Relaxed structures: I41/a SrMoO4(001) on Fm-3m BaTe(100)

4 cells of SrMoO4(001) on 5 of BaTe(100), with [010] along [01-3]; the film is strained by +2.9% and +2.9% in the plane and −2.5% along its normal. The learned potential PET-MAD placed the film on the substrate, for up to three pairs of terminations. DFT then relaxed up to 6 Å on each side of the interface, with the rest of the substrate held and the rest of the film rigid, and the same atoms of each slab alone.

The interface (30 Ba, 28 Mo, 112 O, 28 Sr and 30 Te atoms), relaxed in r2SCAN+rVV10:
228
Lattice="4.9642 9.9285 0 -9.9285 4.9642 0 0 0 53.76" pbc="T T F"
Te -9.924 4.969 7.211
Te -4.959 4.969 7.211
Te 0.005 4.969 7.211
Te -4.959 9.933 7.211
Te 0.005 9.933 7.211
Ba -2.476 2.485 7.29
Ba -7.44 7.449 7.29
Ba -2.476 7.449 7.29
Ba 2.488 7.449 7.29
Ba -2.476 12.414 7.29
Te -2.478 2.489 10.712
Ba -9.922 4.97 10.691
Ba -4.958 4.97 10.691
Ba 0.006 4.97 10.691
Te -7.443 7.453 10.712
Te -2.478 7.453 10.712
Te 2.486 7.453 10.712
Ba -4.958 9.934 10.691
Ba 0.007 9.934 10.691
Te -2.478 12.417 10.712
Te 0 0 14.213
Ba -2.482 2.482 14.213
Te -4.964 4.964 14.213
Te 0 4.964 14.213
Ba -7.446 7.446 14.213
Ba -2.482 7.446 14.213
Ba 2.482 7.446 14.213
Te -4.964 9.928 14.213
Te 0 9.928 14.213
Ba -2.482 12.411 14.213
Ba 0 0 17.724
Te -2.482 2.482 17.724
Ba -4.964 4.964 17.724
Ba 0 4.964 17.724
Te -7.446 7.446 17.724
Te -2.482 7.446 17.724
Te 2.482 7.446 17.724
Ba -4.964 9.928 17.724
Ba 0 9.928 17.724
Te -2.482 12.411 17.724
Ba -2.448 2.534 21.244
Te -5.018 4.963 21.17
Ba -2.481 7.444 21.247
Ba 2.537 7.434 21.241
Ba -7.497 7.455 21.241
Te 0.056 9.925 21.171
Ba -2.513 12.354 21.245
Te -9.926 4.962 21.263
Te 0.026 5.011 21.266
Te -4.986 9.878 21.267
Ba -5.197 4.895 24.557
Ba 0.242 9.991 24.558
Te -2.526 2.776 24.717
Te -2.482 7.439 24.718
Te -2.43 12.109 24.719
Ba -9.923 4.961 24.834
Ba -0.002 5.15 24.831
Te -7.633 7.41 24.797
Te 2.677 7.478 24.796
Ba -4.954 9.736 24.833
O -1.045 1.013 27.206
O -5.904 4.301 27.192
O 0.957 10.588 27.192
O -3.903 13.876 27.209
O -1.278 5.597 27.353
O 1.429 6.053 27.408
O -6.369 8.837 27.405
O -3.662 9.292 27.354
Mo -7.373 3.904 28.122
Mo 2.427 10.986 28.121
Sr -3.598 4.932 28.164
Sr 3.633 7.424 28.239
Sr -8.575 7.468 28.239
Sr -1.345 9.96 28.168
Mo 0.03 6.04 28.442
Mo -4.971 8.85 28.441
O -2.643 2.644 28.959
O -2.301 12.246 28.961
O -4.738 7.186 29.12
O -0.205 7.703 29.121
O -7.533 5.318 29.209
O 2.589 9.572 29.208
O 0.246 4.544 29.431
O -5.188 10.346 29.43
O -0.102 1.485 30.098
O -5.007 3.975 30.078
O -2.291 5.935 30.09
O -2.651 8.955 30.09
O 0.065 10.916 30.078
O -4.84 13.406 30.099
O 2.252 6.464 30.151
O -7.193 8.427 30.15
Mo -4.953 2.482 31.039
Mo -2.471 7.445 31.034
Sr -1.279 3.619 31.098
Mo -9.917 4.964 31.07
Sr -6.152 6.208 31.086
Sr 1.21 8.683 31.086
Mo -7.435 9.928 31.108
Sr -3.664 11.272 31.099
O -3.466 2.549 32.011
O -8.434 5.066 32.046
O -3.933 7.311 32.026
O -1.01 7.579 32.027
O 3.491 9.826 32.045
O -1.476 12.343 32.01
O 1.049 4.794 32.116
O -5.99 10.097 32.116
O -0.236 2.355 33.013
O -5.201 4.837 33.013
O -2.224 5.09 33.014
O 2.246 7.319 33.013
O -7.188 7.573 33.014
O -2.719 9.801 33.013
O 0.258 10.055 33.014
O -4.706 12.537 33.014
Sr -2.471 1.238 33.984
Sr -7.435 3.72 33.984
Mo -3.712 4.961 33.985
Sr 0.011 6.202 33.984
Mo -8.676 7.444 33.985
Sr -4.953 8.684 33.984
Mo -1.23 9.926 33.985
Mo -6.194 12.408 33.985
O -3.584 3.472 34.955
O 1.126 3.968 34.955
O -8.548 5.954 34.955
O -3.839 6.45 34.955
O -1.102 8.436 34.955
O 3.608 8.932 34.955
O -6.066 10.918 34.955
O -1.357 11.415 34.955
O -1.1 2.231 35.913
O -6.065 4.713 35.913
O -1.356 5.21 35.913
O 1.382 7.195 35.913
O -6.32 7.692 35.913
O -3.583 9.677 35.913
O 1.126 10.175 35.913
O -3.838 12.657 35.913
Sr -4.953 2.479 36.884
Mo -1.23 3.72 36.883
Sr -9.917 4.962 36.884
Mo -6.195 6.202 36.883
Sr -2.471 7.444 36.884
Mo 1.252 8.685 36.883
Sr -7.435 9.926 36.884
Mo -3.712 11.167 36.883
O -2.719 3.594 37.854
O 0.257 3.848 37.855
O -7.683 6.076 37.854
O -4.707 6.331 37.855
O -0.237 8.558 37.854
O 2.739 8.813 37.855
O -5.201 11.041 37.854
O -2.225 11.295 37.855
O -0.983 1.367 38.813
O -5.947 3.849 38.813
O -1.478 6.078 38.812
O 1.499 6.332 38.813
O -6.442 8.56 38.812
O -3.465 8.814 38.813
O 1.005 11.042 38.812
O -3.96 13.524 38.812
Mo -2.471 1.238 39.784
Mo -7.435 3.72 39.784
Sr -3.712 4.961 39.783
Mo 0.011 6.203 39.784
Sr -8.676 7.443 39.783
Mo -4.953 8.685 39.784
Sr -1.23 9.925 39.783
Sr -6.194 12.408 39.783
O -2.598 2.727 40.754
O 0.139 4.713 40.753
O -7.562 5.209 40.754
O -4.825 7.195 40.753
O -0.116 7.691 40.754
O 2.622 9.677 40.753
O -5.08 10.174 40.754
O -2.343 12.159 40.753
O -0.111 1.474 41.717
O -5.075 3.957 41.717
O -2.348 5.966 41.716
O 2.372 6.439 41.717
O -7.312 8.448 41.716
O -2.593 8.921 41.717
O 0.134 10.93 41.716
O -4.83 13.412 41.716
Mo -4.956 2.479 42.694
Sr -1.233 3.721 42.694
Mo -9.92 4.961 42.694
Sr -6.197 6.203 42.694
Mo -2.474 7.443 42.694
Sr 1.249 8.685 42.694
Mo -7.438 9.925 42.694
Sr -3.715 11.167 42.694
O -3.452 2.624 43.642
O 0.986 4.814 43.642
O -8.416 5.106 43.642
O -3.978 7.296 43.642
O -0.97 7.589 43.642
O 3.468 9.779 43.642
O -5.934 10.071 43.642
O -1.496 12.261 43.642
O -0.308 2.283 44.619
O -5.273 4.765 44.619
O -2.157 5.159 44.624
O 2.174 7.247 44.619
O -7.121 7.641 44.624
O -2.791 9.729 44.619
O 0.326 10.123 44.624
O -4.639 12.605 44.624
Sr -2.475 1.237 45.52
Sr -7.439 3.719 45.52
Mo -3.716 4.962 45.522
Sr 0.007 6.201 45.52
Mo -8.681 7.444 45.522
Sr -4.957 8.684 45.52
Mo -1.234 9.926 45.522
Mo -6.198 12.408 45.522
O -3.478 3.529 46.499
O 1.007 3.911 46.501
O -8.442 6.011 46.499
O -3.957 6.393 46.501
O -0.995 8.494 46.499
O 3.489 8.875 46.501
O -5.96 10.976 46.499
O -1.475 11.357 46.501

The strained slab of I41/a SrMoO4(001) alone (28 Mo, 112 O and 28 Sr atoms), relaxed in r2SCAN+rVV10:
168
Lattice="4.9642 9.9285 0 -9.9285 4.9642 0 0 0 33.6" pbc="T T F"
O -1.047 1.474 7.193
O -6.011 3.957 7.193
O -1.415 5.971 7.195
O 1.435 6.439 7.193
O -6.379 8.453 7.195
O -3.529 8.921 7.193
O 1.068 10.935 7.195
O -3.896 13.418 7.195
Mo -2.471 1.24 8.182
Mo -7.435 3.722 8.181
Sr -3.711 4.964 8.166
Mo 0.011 6.204 8.182
Sr -8.675 7.446 8.166
Mo -4.953 8.687 8.182
Sr -1.229 9.928 8.166
Sr -6.193 12.41 8.167
O -2.668 2.8 9.082
O 0.21 4.644 9.08
O -7.632 5.282 9.082
O -4.755 7.126 9.08
O -0.186 7.764 9.082
O 2.692 9.608 9.08
O -5.15 10.247 9.082
O -2.272 12.09 9.08
O -0.136 1.504 10.037
O -5.1 3.986 10.037
O -2.32 5.941 10.037
O 2.346 6.468 10.037
O -7.284 8.423 10.037
O -2.618 8.95 10.037
O 0.163 10.905 10.037
O -4.802 13.388 10.037
Mo -4.95 2.482 10.986
Sr -1.228 3.722 10.995
Mo -9.915 4.964 10.986
Sr -6.192 6.204 10.995
Mo -2.468 7.446 10.986
Sr 1.254 8.686 10.995
Mo -7.432 9.928 10.986
Sr -3.71 11.168 10.995
O -3.478 2.605 11.968
O 1.023 4.841 11.968
O -8.442 5.087 11.968
O -3.941 7.323 11.968
O -0.996 7.569 11.969
O 3.505 9.805 11.968
O -5.96 10.051 11.968
O -1.459 12.287 11.968
O -0.233 2.355 12.931
O -5.197 4.837 12.931
O -2.221 5.091 12.931
O 2.249 7.319 12.931
O -7.185 7.573 12.931
O -2.715 9.802 12.931
O 0.261 10.055 12.931
O -4.703 12.537 12.931
Sr -2.467 1.238 13.902
Sr -7.432 3.72 13.902
Mo -3.709 4.962 13.903
Sr 0.015 6.203 13.902
Mo -8.673 7.444 13.903
Sr -4.95 8.685 13.902
Mo -1.227 9.926 13.903
Mo -6.191 12.408 13.903
O -3.581 3.472 14.872
O 1.129 3.969 14.873
O -8.545 5.954 14.872
O -3.835 6.451 14.873
O -1.098 8.436 14.872
O 3.611 8.933 14.873
O -6.063 10.918 14.872
O -1.353 11.415 14.873
O -1.097 2.231 15.83
O -6.061 4.713 15.83
O -1.353 5.211 15.831
O 1.385 7.195 15.83
O -6.317 7.693 15.831
O -3.579 9.677 15.83
O 1.129 10.175 15.831
O -3.835 12.657 15.831
Sr -4.95 2.48 16.801
Mo -1.227 3.721 16.8
Sr -9.914 4.962 16.801
Mo -6.191 6.203 16.8
Sr -2.468 7.444 16.801
Mo 1.255 8.685 16.8
Sr -7.432 9.926 16.801
Mo -3.709 11.167 16.8
O -2.716 3.595 17.772
O 0.26 3.849 17.773
O -7.68 6.077 17.772
O -4.704 6.331 17.773
O -0.234 8.559 17.772
O 2.742 8.813 17.773
O -5.198 11.041 17.772
O -2.222 11.295 17.773
O -0.98 1.368 18.73
O -5.944 3.85 18.73
O -1.474 6.078 18.73
O 1.503 6.332 18.73
O -6.439 8.561 18.73
O -3.462 8.814 18.73
O 1.008 11.043 18.73
O -3.956 13.525 18.73
Mo -2.468 1.239 19.701
Mo -7.432 3.721 19.701
Sr -3.709 4.962 19.7
Mo 0.014 6.203 19.701
Sr -8.673 7.444 19.7
Mo -4.95 8.685 19.701
Sr -1.226 9.926 19.7
Sr -6.191 12.408 19.7
O -2.594 2.728 20.672
O 0.143 4.713 20.671
O -7.559 5.21 20.672
O -4.822 7.195 20.671
O -0.112 7.692 20.672
O 2.625 9.677 20.671
O -5.076 10.174 20.672
O -2.339 12.159 20.671
O -0.107 1.475 21.635
O -5.072 3.957 21.635
O -2.345 5.966 21.634
O 2.375 6.439 21.635
O -7.309 8.448 21.634
O -2.589 8.921 21.635
O 0.138 10.931 21.634
O -4.827 13.413 21.634
Mo -4.952 2.479 22.612
Sr -1.23 3.721 22.612
Mo -9.917 4.961 22.612
Sr -6.194 6.203 22.612
Mo -2.47 7.443 22.612
Sr 1.253 8.685 22.612
Mo -7.435 9.925 22.612
Sr -3.712 11.167 22.612
O -3.449 2.625 23.56
O 0.99 4.815 23.559
O -8.413 5.107 23.56
O -3.975 7.297 23.559
O -0.967 7.589 23.56
O 3.472 9.779 23.559
O -5.931 10.071 23.56
O -1.493 12.261 23.559
O -0.305 2.283 24.537
O -5.269 4.765 24.537
O -2.153 5.159 24.542
O 2.177 7.247 24.537
O -7.118 7.641 24.542
O -2.787 9.729 24.537
O 0.329 10.124 24.542
O -4.636 12.606 24.542
Sr -2.472 1.238 25.438
Sr -7.436 3.72 25.438
Mo -3.713 4.962 25.439
Sr 0.011 6.202 25.438
Mo -8.677 7.444 25.439
Sr -4.954 8.684 25.438
Mo -1.231 9.926 25.439
Mo -6.195 12.409 25.439
O -3.474 3.53 26.417
O 1.011 3.911 26.418
O -8.438 6.012 26.417
O -3.954 6.394 26.418
O -0.992 8.494 26.417
O 3.493 8.876 26.418
O -5.956 10.976 26.417
O -1.472 11.358 26.418
